Relaxed structures: P21/m Pt6Si5(001) on Pm-3m Sr3SnO(111)

2 cells of Pt6Si5(001) on 1 of Sr3SnO(111), with [1-10] along [10-1]; the film is strained by +3.1% and +1.8% in the plane and −1.6% along its normal. The learned potential PET-MAD placed the film on the substrate, for up to three pairs of terminations. DFT then relaxed up to 6 Å on each side of the interface, with the rest of the substrate held and the rest of the film rigid, and the same atoms of each slab alone.

The interface (4 O, 24 Pt, 20 Si, 4 Sn and 12 Sr atoms), relaxed in r2SCAN+rVV10:
64
Lattice="7.2564 0 0 -3.6282 6.2842 0 0 0 38.4" pbc="T T F"
O 3.625 2.096 6.501
Sr 3.627 0.039 7.325
Sr 1.843 3.119 7.333
Sr 5.409 3.116 7.33
Sn 3.627 6.277 7.634
O -0.001 4.188 8.945
Sr 0 2.103 10.387
Sr -1.807 5.235 10.386
Sr 1.81 5.233 10.383
Sn 3.627 2.096 10.555
O 3.622 6.281 12.004
Sr 5.421 1.041 13.343
Sr 3.596 4.18 13.346
Sr 1.824 1.045 13.376
Sn 0.012 4.196 13.482
O 3.62 2.088 14.896
Sr 5.434 3.139 16.231
Sr 3.652 0.029 16.416
Sr 1.848 3.134 16.42
Sn 0.063 0.033 16.515
Pt 1.547 0.882 18.666
Pt -0.245 4.043 18.693
Pt 5.893 1.251 18.826
Pt 4.034 4.472 18.824
Si 3.658 2.108 18.95
Si 1.784 5.217 18.942
Si 0.349 2.327 20.233
Si -1.433 5.413 20.236
Si 5.189 0.886 21.103
Pt 2.659 1.53 21.093
Si 3.372 4.045 21.106
Pt 0.869 4.682 21.175
Pt 0.275 2.234 22.614
Pt -1.549 5.391 22.616
Pt 4.598 2.647 22.678
Pt 2.829 5.82 22.692
Si 2.46 1.406 23.55
Si 0.646 4.549 23.55
Si 6.079 1.414 24.377
Si 4.265 4.556 24.377
Pt 0.89 2.573 25.312
Pt -0.924 5.716 25.312
Pt 3.972 2.298 25.387
Pt 2.158 5.44 25.387
Si 0.586 0.317 26.322
Si -1.229 3.459 26.322
Si 4.226 0.337 27.143
Si 2.412 3.479 27.143
Pt 0.214 2.213 28.014
Pt -1.6 5.355 28.014
Pt 4.579 2.635 28.09
Pt 2.765 5.777 28.09
Pt 3.969 0.189 29.538
Pt 2.155 3.331 29.538
Si 1.552 0.887 29.603
Si -0.262 4.029 29.603
Si 4.527 2.597 30.483
Si 2.712 5.739 30.483
Pt 0.863 0.489 31.812
Si 1.291 2.832 31.829
Pt -0.951 3.631 31.812
Si -0.523 5.974 31.829
Pt 5.198 0.889 31.928
Pt 3.384 4.031 31.928

The strained slab of P21/m Pt6Si5(001) alone (24 Pt and 20 Si atoms), relaxed in r2SCAN+rVV10:
44
Lattice="7.2564 0 0 -3.6282 6.2842 0 0 0 26.88" pbc="T T F"
Pt 1.487 0.841 6.889
Si 3.593 2.058 6.95
Pt -0.353 3.977 6.892
Si 1.741 5.183 6.938
Pt 5.816 1.229 6.989
Pt 3.983 4.4 6.98
Si 0.335 2.271 8.312
Si -1.495 5.413 8.316
Si 5.126 0.851 9.208
Si 3.27 3.974 9.181
Pt 2.706 1.542 9.254
Pt 0.875 4.688 9.253
Pt 0.274 2.236 10.693
Pt -1.533 5.388 10.694
Pt 4.64 2.687 10.778
Pt 2.833 5.796 10.776
Si 2.458 1.403 11.639
Si 0.644 4.546 11.639
Si 6.078 1.411 12.466
Si 4.263 4.553 12.466
Pt 0.888 2.571 13.401
Pt -0.926 5.713 13.401
Pt 3.97 2.295 13.477
Pt 2.156 5.437 13.477
Si 0.584 0.314 14.412
Si -1.231 3.456 14.412
Si 4.224 0.334 15.233
Si 2.41 3.476 15.233
Pt 0.212 2.21 16.103
Pt -1.602 5.352 16.103
Pt 4.577 2.632 16.179
Pt 2.763 5.774 16.179
Pt 3.967 0.186 17.627
Pt 2.153 3.328 17.627
Si 1.55 0.884 17.692
Si -0.264 4.026 17.692
Si 4.525 2.594 18.573
Si 2.71 5.737 18.573
Pt 0.861 0.486 19.901
Si 1.289 2.829 19.918
Pt -0.953 3.628 19.901
Si -0.525 5.971 19.918
Pt 5.196 0.886 20.017
Pt 3.382 4.028 20.017

The interface (4 O, 24 Pt, 20 Si, 4 Sn and 12 Sr atoms), relaxed in r2SCAN+rVV10:
64
Lattice="7.2564 0 0 -3.6282 6.2842 0 0 0 40.32" pbc="T T F"
O 3.625 2.096 7.295
Sr 3.627 0.039 8.118
Sr 1.843 3.119 8.127
Sr 5.409 3.116 8.123
Sn 3.627 6.277 8.428
O -0.001 4.188 9.739
Sr 0 2.103 11.181
Sr -1.807 5.235 11.18
Sr 1.81 5.233 11.177
Sn 3.627 2.096 11.349
O -0.001 0.01 12.795
Sr 1.819 1.101 14.118
Sr 5.445 1.109 14.132
Sr 3.626 4.195 14.178
Sn -0.003 4.175 14.274
O 3.623 2.086 15.684
Sr -0.003 6.233 16.955
Sr 1.834 3.12 17.232
Sr 5.385 3.147 17.272
Sn 3.603 6.159 17.302
Pt 1.77 0.378 19.314
Pt 5.452 0.421 19.324
Si 3.596 1.927 19.573
Si -0.002 1.964 19.573
Pt 0.017 4.309 19.682
Pt 3.573 4.337 19.675
Pt 1.831 2.588 21.317
Pt 5.387 2.598 21.309
Si -1.849 4.958 21.34
Si 1.821 4.957 21.41
Pt -0.016 0.231 21.621
Pt 3.617 0.181 21.564
Si -0.021 2.204 22.948
Si 3.614 2.15 22.959
Pt -1.825 3.794 23.772
Pt 1.793 3.794 23.772
Si -0.018 5.645 23.792
Si 3.614 5.637 23.81
Pt -0.013 2.068 25.308
Pt 3.616 2.068 25.308
Pt -1.828 5.987 25.392
Pt 1.8 5.987 25.392
Si -1.833 3.534 26.223
Si 1.795 3.534 26.223
Si -0.03 0.388 27.05
Si 3.599 0.388 27.05
Pt 0 2.758 27.985
Pt 3.628 2.758 27.985
Pt -1.849 5.289 28.061
Pt 1.779 5.289 28.061
Si 1.813 1.41 29.02
Si 5.441 1.41 29.02
Si 0.007 4.503 29.914
Si 3.635 4.503 29.914
Pt 0.008 2.156 30.732
Pt 3.636 2.156 30.732
Pt -1.805 5.985 30.664
Pt 1.824 5.985 30.664
Si 1.82 2.058 32.338
Si 5.448 2.058 32.338
Pt -0.009 4.371 32.437
Pt 3.619 4.371 32.437
Si -1.819 5.833 33.042
Si 1.809 5.833 33.042

The strained slab of P21/m Pt6Si5(001) alone (24 Pt and 20 Si atoms), relaxed in r2SCAN+rVV10:
44
Lattice="7.2564 0 0 -3.6282 6.2842 0 0 0 26.88" pbc="T T F"
Si -0.017 1.899 6.606
Si 3.612 1.899 6.606
Pt 1.798 0.402 6.666
Pt 5.426 0.402 6.666
Pt -0.014 4.236 7.084
Pt 3.612 4.236 7.084
Pt 1.795 2.541 8.528
Pt 5.423 2.542 8.527
Si -1.83 4.928 8.59
Si 1.798 4.927 8.592
Pt -0.017 0.2 8.838
Pt 3.611 0.2 8.838
Si -0.022 2.186 10.163
Si 3.606 2.186 10.163
Pt -1.838 3.805 10.966
Pt 1.791 3.805 10.966
Si -0.025 5.676 11.036
Si 3.603 5.676 11.036
Pt -0.019 2.071 12.525
Pt 3.609 2.071 12.525
Pt -1.835 5.99 12.609
Pt 1.794 5.99 12.609
Si -1.84 3.537 13.44
Si 1.789 3.537 13.44
Si -0.036 0.391 14.267
Si 3.592 0.391 14.267
Pt -0.007 2.761 15.202
Pt 3.622 2.761 15.202
Pt -1.855 5.292 15.277
Pt 1.773 5.292 15.277
Si 1.806 1.413 16.237
Si 5.435 1.413 16.237
Si 0 4.506 17.131
Si 3.628 4.506 17.131
Pt 0.001 2.159 17.949
Pt 3.63 2.159 17.949
Pt -1.811 5.988 17.881
Pt 1.817 5.988 17.881
Si 1.813 2.061 19.555
Si 5.441 2.061 19.555
Pt -0.015 4.374 19.654
Pt 3.613 4.374 19.654
Si -1.826 5.835 20.259
Si 1.802 5.835 20.259

The interface (4 O, 24 Pt, 20 Si, 4 Sn and 12 Sr atoms), relaxed in r2SCAN+rVV10:
64
Lattice="7.2564 0 0 -3.6282 6.2842 0 0 0 38.4" pbc="T T F"
Sr 1.84 1.051 6.932
Sr 5.426 1.054 6.939
Sr 3.625 4.16 6.932
Sn 0.002 4.18 6.963
O 3.627 2.09 8.239
Sn 0.002 0.002 9.716
Sr -1.804 3.149 9.9
Sr 1.803 3.144 9.899
Sr -0.001 6.273 9.899
O 0 4.189 11.338
Sn 3.632 2.114 12.711
Sr -1.832 5.303 12.788
Sr 1.812 5.293 12.83
Sr -0.005 2.146 12.938
O -3.618 6.266 14.182
Sr 3.672 4.1 15.708
Sr 1.789 0.889 15.91
Sr 5.561 0.894 15.949
Sn 0.036 4.173 15.9
O 3.662 1.964 16.747
Pt 0.065 5.822 18.327
Pt 3.693 5.932 18.253
Si 3.694 2.239 18.411
Pt -1.646 3.641 18.44
Si 0.066 2.001 18.51
Pt 1.778 3.645 18.458
Si -1.786 5.683 19.817
Si 1.918 5.693 19.816
Pt 3.698 1.005 20.617
Pt 0.07 0.958 20.737
Si 1.862 2.809 20.678
Si 5.526 2.831 20.68
Pt 3.69 3.201 22.237
Pt -1.726 5.531 22.182
Pt 1.863 5.537 22.18
Pt 0.071 3.239 22.251
Si 0.071 0.735 23.112
Si 3.699 0.735 23.112
Si -1.754 3.874 23.939
Si 1.875 3.874 23.939
Pt 0.055 2.491 24.95
Pt 3.683 2.491 24.95
Pt -1.724 6.244 24.874
Pt 1.904 6.244 24.874
Si 0.077 4.852 25.885
Si 3.705 4.852 25.885
Si 1.881 1.731 26.706
Si 5.509 1.731 26.706
Pt -1.75 5.478 27.576
Pt 1.878 5.478 27.576
Pt 0.067 3.185 27.652
Pt 3.695 3.185 27.652
Pt 1.88 1.433 29.1
Pt 5.509 1.433 29.1
Si 0.067 5.973 29.165
Si 3.695 5.973 29.165
Si 0.073 3.121 30.046
Si 3.701 3.121 30.046
Si 1.88 0.436 31.391
Si 5.509 0.436 31.391
Pt 0.067 5.178 31.375
Pt 3.696 5.178 31.375
Pt 1.889 2.848 31.49
Pt 5.517 2.848 31.49
